Relaxed surfaces of Hf2O (Pnnm)

Miller indices refer to the conventional cell with roughly a = 5.1 Å, b = 5.7 Å, c = 3.2 Å. A slab's termination, or an adsorbate's site, needn't be the most stable one. Unless it was free, the lattice is the bulk crystal's, which may come from another functional.

A (101) slab (20 Hf and 10 O atoms), relaxed in r2SCAN:
30
Lattice="5.7077 0 0 0 5.9755 0 0 0 26.992" pbc="T T F"
Hf 3.848 2.68 7.709
Hf 4.713 5.667 7.709
O 5.671 1.609 8.103
O 2.891 4.597 8.103
Hf 1.922 0.622 8.728
Hf 0.932 3.61 8.728
Hf 4.776 1.362 10.238
Hf 3.785 4.35 10.238
O 2.836 0.351 10.807
O 0.018 3.339 10.807
Hf 1.934 2.318 11.429
Hf 0.92 5.306 11.429
Hf 3.766 0.053 12.882
Hf 4.795 3.041 12.882
O 2.854 2.021 13.496
O 0 5.009 13.496
Hf 0.912 1.001 14.11
Hf 1.942 3.988 14.11
Hf 3.773 1.724 15.563
Hf 4.788 4.712 15.563
O 5.69 0.703 16.185
O 2.872 3.691 16.185
Hf 0.931 2.68 16.754
Hf 1.923 5.667 16.754
Hf 4.775 0.432 18.264
Hf 3.786 3.42 18.264
O 0.037 2.433 18.889
O 2.817 5.421 18.889
Hf 1.859 1.362 19.283
Hf 0.995 4.35 19.283

A (100) slab (24 Hf and 12 O atoms), relaxed in r2SCAN:
36
Lattice="6.3171 0 0 3.1585 5.7077 0 0 0 30.2175" pbc="T T F"
O 6.317 0.047 7.767
Hf 6.317 1.858 8.644
Hf 3.159 1.998 8.822
Hf 4.687 4.789 8.777
Hf 7.947 4.789 8.777
O 4.781 2.817 10.082
O 7.853 2.817 10.082
Hf 1.574 0.915 11.241
Hf 4.744 0.915 11.241
Hf 3.159 3.77 11.336
Hf 6.317 3.774 11.341
O 3.159 5.699 12.57
O 6.317 5.698 12.557
Hf 3.159 1.94 13.789
Hf 6.317 1.94 13.774
Hf 4.74 4.792 13.912
Hf 7.894 4.792 13.912
O 4.741 2.854 15.109
O 7.893 2.854 15.109
Hf 1.577 0.916 16.306
Hf 4.74 0.916 16.306
Hf 3.159 3.767 16.429
Hf 6.317 3.767 16.444
O 3.159 0.008 17.647
O 6.317 0.01 17.66
Hf 3.159 1.938 18.881
Hf 6.317 1.934 18.877
Hf 4.744 4.793 18.976
Hf 7.891 4.793 18.976
O 4.781 2.891 20.136
O 7.853 2.891 20.136
Hf 1.63 0.919 21.441
Hf 4.687 0.919 21.441
Hf 3.159 3.71 21.395
Hf 6.317 3.85 21.573
O 6.317 5.661 22.45

A (011) slab (20 Hf and 10 O atoms), relaxed in r2SCAN:
30
Lattice="5.0725 0 0 0 6.5233 0 0 0 28.818" pbc="T T F"
O 0.21 0.058 7.703
Hf 1.192 1.663 8.495
Hf 1.275 5.02 8.493
Hf 3.759 0.124 9.225
Hf 3.796 3.324 9.393
O 5.07 5.004 10.243
O 2.532 1.731 10.28
Hf 1.191 0.163 11.226
Hf 1.314 3.423 11.21
Hf 3.863 1.761 12.098
Hf 3.733 5.03 12.079
O 2.536 0.206 13.016
O 5.053 3.468 13.026
Hf 1.325 1.904 13.978
Hf 1.188 5.163 13.97
Hf 3.862 0.234 14.84
Hf 3.724 3.498 14.848
O 5.072 1.932 15.802
O 2.517 5.194 15.792
Hf 1.327 0.377 16.72
Hf 1.197 3.631 16.739
Hf 3.727 1.975 17.592
Hf 3.85 5.239 17.608
O 5.068 0.407 18.538
O 2.534 3.658 18.576
Hf 1.26 5.337 19.425
Hf 1.223 2.015 19.593
Hf 3.728 0.476 20.323
Hf 3.811 3.642 20.325
O 2.746 2.081 21.115

A (201) slab (48 Hf and 24 O atoms), relaxed in r2SCAN:
72
Lattice="5.7077 0 0 0 16.2032 0 0 0 26.8656" pbc="T T F"
Hf 3.848 13.84 7.714
O 2.709 15.501 7.673
Hf 3.674 5.777 7.816
O 0.027 12.911 8.448
O 5.687 4.845 8.471
Hf 0.783 6.875 8.54
Hf 0.964 14.998 8.527
Hf 4.7 2.962 8.711
Hf 4.751 10.998 8.715
O 2.857 2.114 9.436
Hf 1.903 4.145 9.421
Hf 1.934 12.237 9.414
Hf 3.776 0.04 9.494
O 2.908 10.223 9.486
Hf 3.768 8.135 9.595
Hf 0.939 1.361 10.364
Hf 0.983 9.464 10.36
O 5.704 7.427 10.539
Hf 4.769 13.453 10.541
O 5.67 15.517 10.504
Hf 4.763 5.342 10.571
Hf 1.942 6.647 11.379
O 2.834 12.676 11.44
Hf 1.94 14.752 11.366
Hf 3.769 2.511 11.538
O 2.822 4.564 11.455
Hf 3.792 10.615 11.552
O 0.01 1.731 12.404
Hf 0.905 3.8 12.402
O 0.016 9.831 12.42
Hf 0.917 11.903 12.379
Hf 4.794 7.782 12.524
Hf 4.784 15.884 12.496
Hf 1.94 0.998 13.357
O 2.853 7.026 13.437
Hf 1.941 9.091 13.368
O 2.855 15.14 13.429
Hf 3.768 4.964 13.509
Hf 3.767 13.074 13.498
Hf 0.913 14.383 14.342
Hf 0.924 6.282 14.37
O 5.692 12.335 14.446
Hf 4.803 2.162 14.464
O 5.698 4.231 14.462
Hf 4.791 10.263 14.487
Hf 1.939 3.451 15.328
Hf 1.916 11.55 15.314
O 2.886 1.399 15.411
O 2.873 9.49 15.426
Hf 3.768 7.413 15.5
Hf 3.766 15.519 15.487
Hf 0.945 0.621 16.295
Hf 0.938 8.712 16.325
O 0.004 14.738 16.327
O 0.038 6.648 16.362
Hf 4.769 4.601 16.501
Hf 4.725 12.702 16.506
Hf 1.939 14.031 17.27
Hf 3.805 1.818 17.444
O 2.851 3.848 17.429
Hf 1.931 5.922 17.372
O 2.8 11.942 17.38
Hf 3.773 9.929 17.452
Hf 1.008 3 18.154
Hf 0.957 11.168 18.15
Hf 4.743 7.167 18.339
Hf 4.924 15.29 18.326
O 0.021 1.117 18.394
O 5.68 9.254 18.418
Hf 2.034 0.185 19.05
O 2.999 6.665 19.193
Hf 1.859 8.325 19.151
